Relaxed structures: Fm-3m Al(100) on P4/mmm MnPt(001)

2 cells of Al(100) on 1 of MnPt(001), with [010] along [110]; the film is strained by +0.5% and +0.5% in the plane and −0.4% along its normal. The learned potential PET-MAD placed the film on the substrate, for up to three pairs of terminations. DFT then relaxed up to 6 Å on each side of the interface, with the rest of the substrate held and the rest of the film rigid, and the same atoms of each slab alone.

The interface (Al12Mn8Pt8), relaxed in r2SCAN+rVV10:
28
Lattice="3.9959 0 0 0 3.9959 0 0 0 38.4" pbc="T T F"
Pt 1.998 0 6.865
Pt 0 1.998 6.865
Mn 0 0 8.69
Mn 1.998 1.998 8.69
Pt 1.998 0 10.514
Pt 0 1.998 10.514
Mn 0 0 12.339
Mn 1.998 1.998 12.339
Pt 1.998 0 14.163
Pt 0 1.998 14.163
Mn 0 0 15.976
Mn 1.998 1.998 15.976
Pt 1.998 0 17.809
Pt 0 1.998 17.809
Mn 0 0 19.612
Mn 1.998 1.998 19.612
Al 1.997 0.001 21.516
Al 3.995 1.999 21.516
Al 3.994 0.002 23.543
Al 1.996 2 23.543
Al 1.996 0.002 25.525
Al 3.994 2 25.525
Al 3.993 0.002 27.605
Al 1.995 2 27.605
Al 1.995 0.001 29.611
Al 3.993 1.999 29.611
Al 3.994 0 31.633
Al 1.996 1.998 31.633

The strained slab of Fm-3m Al(100) alone (Al12), relaxed in r2SCAN+rVV10:
12
Lattice="3.9959 0 0 0 3.9959 0 0 0 24" pbc="T T F"
Al 1.996 0.003 6.92
Al 3.994 2.001 6.92
Al 3.994 0.003 8.924
Al 1.996 2.001 8.924
Al 1.995 0.003 10.923
Al 3.993 2.001 10.923
Al 3.993 0.003 13.006
Al 1.995 2.001 13.006
Al 1.995 0.002 15.012
Al 3.993 2 15.012
Al 3.994 0.001 17.035
Al 1.996 1.998 17.035
